Relaxed structures from a DFT study of one Sc atom on free-standing graphene with a single C vacancy whose 3 rim atoms are replaced by N

They can include metastable forms and reference structures, such as a clean host or a free molecule. Learned potentials proposed many of the starting structures, and made any amorphous part.

A slab (C68N3Sc, net moment 1 μB), relaxed in r2SCAN+rVV10:
72
Lattice="14.7285 0 0 -7.3642 12.7552 0 0 0 14" pbc="T T F"
C -2.461 5.67 6.136
C -1.232 6.379 6.126
C 11.04 6.375 6.131
C -3.685 7.791 6.127
C -1.23 7.794 6.111
C -2.456 8.499 6.114
C -0.001 8.503 6.137
C -2.451 9.917 6.147
C 4.918 0.003 6.236
C 7.364 0.003 6.209
C 7.362 1.42 6.228
C 6.131 2.128 6.245
C 8.591 2.128 6.241
C 6.134 3.543 6.246
C 8.588 3.543 6.223
C 11.045 3.537 6.238
C 9.815 4.248 6.2
C -0.002 4.269 6.248
C 7.361 4.252 6.225
C 12.262 4.258 6.201
C -0.002 5.674 6.17
C 2.456 5.673 6.211
C 4.909 5.668 6.24
C 7.361 5.668 6.225
C 9.813 5.667 6.166
C 1.23 6.38 6.174
C 3.684 6.378 6.225
C 6.137 6.378 6.248
C 8.584 6.379 6.199
C 1.227 7.795 6.166
C 3.68 7.793 6.242
C 8.584 7.799 6.233
C 2.453 8.5 6.22
C 9.818 8.492 6.186
C -4.898 9.904 6.248
C 0 9.922 6.156
C -3.67 10.62 6.218
C -1.225 10.631 6.154
C 1.223 10.631 6.212
C -1.225 12.048 6.19
C 1.224 12.048 6.23
C 9.81 0.003 6.293
C 4.9 1.419 6.277
C 9.822 1.418 6.289
C 3.665 2.118 6.34
C 11.058 2.117 6.328
C 3.678 3.536 6.289
C -1.238 3.562 6.272
C 1.23 3.567 6.306
C 4.907 4.248 6.253
C 2.46 4.259 6.26
C 6.139 7.799 6.296
C 4.907 8.496 6.303
C 7.361 8.52 6.328
C 2.45 9.919 6.261
C -3.662 12.039 6.275
C 2.42 1.399 6.446
C -1.221 2.171 6.446
C 4.894 9.907 6.395
C -6.094 10.615 6.428
C 3.664 10.62 6.366
C 3.663 12.043 6.389
C -4.884 12.717 6.438
C 12.296 1.401 6.465
C 1.206 2.167 6.457
C 7.36 9.952 6.461
C 6.096 10.621 6.544
C 4.879 12.725 6.542
N -0.01 1.561 6.649
N -6.014 11.967 6.628
N 6.013 11.978 6.802
Sc 0.08 0.037 7.89

A slab (C68N3Sc, net moment 1 μB), relaxed in r2SCAN+rVV10:
72
Lattice="14.7285 0 0 -7.3642 12.7552 0 0 0 14" pbc="T T F"
N 0 1.504 6.157
C -1.204 2.155 6.423
C 1.203 2.154 6.443
C -1.231 3.562 6.498
C 1.229 3.564 6.509
C 0 4.276 6.478
C -0.001 5.678 6.539
C 4.914 0.003 6.623
C 7.363 0.004 6.594
C 9.811 0.003 6.602
C 2.413 1.396 6.615
C 4.899 1.418 6.634
C 7.363 1.421 6.61
C 9.827 1.418 6.613
C 12.312 1.395 6.587
C 3.661 2.116 6.632
C 6.131 2.128 6.628
C 8.594 2.128 6.617
C 11.064 2.116 6.606
C 3.676 3.537 6.617
C 6.135 3.543 6.646
C 8.591 3.543 6.637
C 11.05 3.537 6.597
C 4.906 4.249 6.643
C 9.819 4.25 6.63
C -2.459 4.258 6.576
C 2.455 4.258 6.592
C -2.458 5.674 6.6
C 2.456 5.675 6.608
C -1.231 6.384 6.579
C 1.23 6.384 6.581
C 3.683 6.378 6.65
C 11.042 6.378 6.646
C -1.228 7.797 6.607
C 1.227 7.797 6.605
C -2.457 8.502 6.647
C -0.001 8.506 6.602
C 2.455 8.502 6.64
C -0.001 9.924 6.603
C 2.45 9.919 6.643
C -1.226 10.632 6.614
C 1.223 10.632 6.605
C -1.226 12.048 6.603
C 1.224 12.049 6.592
C 7.363 4.252 6.66
C 4.91 5.669 6.666
C 7.363 5.67 6.695
C 9.816 5.669 6.66
C 6.138 6.381 6.707
C 8.586 6.381 6.705
C -3.684 7.795 6.671
C 3.682 7.795 6.667
C 6.141 7.802 6.75
C 4.909 8.501 6.719
C 9.816 8.501 6.725
C -2.452 9.919 6.656
C 4.899 9.914 6.745
C -3.671 10.621 6.71
C 3.669 10.621 6.691
C -3.667 12.041 6.682
C 3.666 12.041 6.658
C -4.895 12.717 6.74
C 4.893 12.717 6.713
C 8.585 7.802 6.751
C 7.362 8.524 6.801
C -4.901 9.914 6.758
C 7.362 9.958 6.881
C -6.108 10.639 6.877
C 6.105 10.639 6.864
N -6.043 11.998 6.989
N 6.042 11.999 6.968
Sc -0.008 0.502 7.843

A slab (C68N3Sc, net moment 1 μB), relaxed in r2SCAN+rVV10:
72
Lattice="14.7285 0 0 -7.3642 12.7552 0 0 0 14" pbc="T T F"
C -1.231 6.38 6.146
C -1.229 7.794 6.123
C 1.228 7.794 6.129
C -2.456 8.5 6.139
C -0.001 8.504 6.118
C -0.001 9.922 6.122
C -1.226 10.631 6.138
C 1.223 10.631 6.144
C 4.916 0.003 6.215
C 7.362 0.004 6.166
C 9.81 0.003 6.218
C 4.901 1.419 6.249
C 7.363 1.42 6.193
C 9.825 1.418 6.245
C 6.131 2.128 6.215
C 8.593 2.128 6.213
C 6.135 3.543 6.221
C 8.59 3.543 6.217
C 11.048 3.537 6.247
C 4.908 4.249 6.223
C 9.817 4.249 6.214
C -0.001 4.269 6.248
C 2.459 4.257 6.233
C 7.362 4.252 6.215
C 12.266 4.257 6.221
C -2.458 5.671 6.168
C -0.001 5.674 6.172
C 2.456 5.671 6.178
C 4.91 5.668 6.204
C 7.363 5.67 6.222
C 9.816 5.668 6.195
C 1.23 6.379 6.152
C 3.683 6.376 6.179
C 6.138 6.38 6.223
C 8.586 6.38 6.217
C 11.042 6.377 6.168
C -3.683 7.792 6.164
C 3.68 7.792 6.177
C 2.454 8.5 6.152
C 4.906 8.496 6.232
C 9.819 8.496 6.217
C -2.45 9.918 6.158
C 2.449 9.918 6.17
C -3.67 10.622 6.231
C 3.666 10.621 6.247
C -1.226 12.048 6.162
C 1.223 12.048 6.165
C 3.664 2.117 6.313
C 11.061 2.117 6.304
C 3.678 3.537 6.258
C -1.233 3.563 6.281
C 1.231 3.564 6.289
C 6.14 7.801 6.258
C 8.585 7.801 6.25
C 7.362 8.523 6.314
C -4.895 9.906 6.27
C 4.892 9.906 6.288
C -3.663 12.041 6.268
C 3.661 12.041 6.279
C 2.423 1.401 6.428
C 12.301 1.401 6.421
C -1.211 2.165 6.434
C 1.208 2.164 6.44
C 7.362 9.955 6.428
C -6.094 10.626 6.43
C 6.093 10.626 6.44
C -4.886 12.719 6.428
C 4.883 12.72 6.433
N -0.002 1.553 6.625
N -6.017 11.977 6.618
N 6.017 11.979 6.627
Sc -7.362 12.754 7.882

A slab (C68N3Sc), relaxed in r2SCAN+rVV10:
72
Lattice="14.7285 0 0 -7.3642 12.7552 0 0 0 14" pbc="T T F"
N 0.911 1.814 5.817
Sc -0.297 0.527 6.587
C 1.454 2.214 6.911
C 2.52 1.401 7.534
C 1.257 3.572 7.475
N -6.07 12.05 7.471
C 0.011 4.212 7.65
C -4.886 12.742 7.62
C 2.458 4.26 7.723
C -6.128 10.699 7.703
C 3.698 2.115 7.808
C 13.472 2.065 7.797
C -1.24 3.472 7.76
C 3.694 3.545 7.805
C -0.007 5.629 7.83
C -4.925 9.938 7.842
C 7.344 9.99 7.814
C 12.269 4.216 7.893
C 4.901 4.252 7.95
C -2.469 5.643 7.908
C 2.447 5.666 7.887
C -1.238 6.347 7.911
C 1.213 6.355 7.899
C 11.034 6.367 7.942
C -3.701 7.791 7.941
C 8.568 7.818 7.911
C 9.798 8.518 7.904
C 7.349 8.555 7.901
C -3.687 10.628 7.909
C 6.071 10.659 7.928
C -3.677 12.043 7.88
N 5.997 12.006 7.903
C 4.902 -0.001 8.013
C 4.911 1.415 8.001
C 12.245 1.396 7.961
C 11.013 2.107 8.035
C 6.13 3.546 8.041
C 11.032 3.524 7.99
C 9.803 4.25 8.024
C 4.903 5.679 7.976
C 7.354 5.679 8.001
C 9.801 5.668 7.975
C 3.672 6.375 7.976
C 6.128 6.395 7.991
C 8.573 6.392 7.966
C -1.245 7.766 7.982
C 1.205 7.773 8.011
C 3.664 7.788 8.035
C 6.127 7.817 7.975
C -2.471 8.488 7.978
C -0.02 8.482 8.037
C 4.888 8.5 8.027
C -2.47 9.909 8.001
C 4.87 9.913 8.049
C 4.839 12.698 8.026
C 7.346 1.414 8.148
C 9.786 1.408 8.128
C 6.127 2.13 8.084
C 8.568 2.125 8.134
C 8.576 3.545 8.08
C 7.352 4.259 8.053
C 2.428 8.484 8.068
C -0.025 9.902 8.106
C 2.418 9.897 8.132
C -1.249 10.619 8.083
C 3.638 10.606 8.123
C -1.247 12.035 8.109
C 3.619 12.022 8.132
C 1.195 10.613 8.155
C 1.191 12.034 8.183
C -0.027 12.749 8.165
C 2.406 12.747 8.167
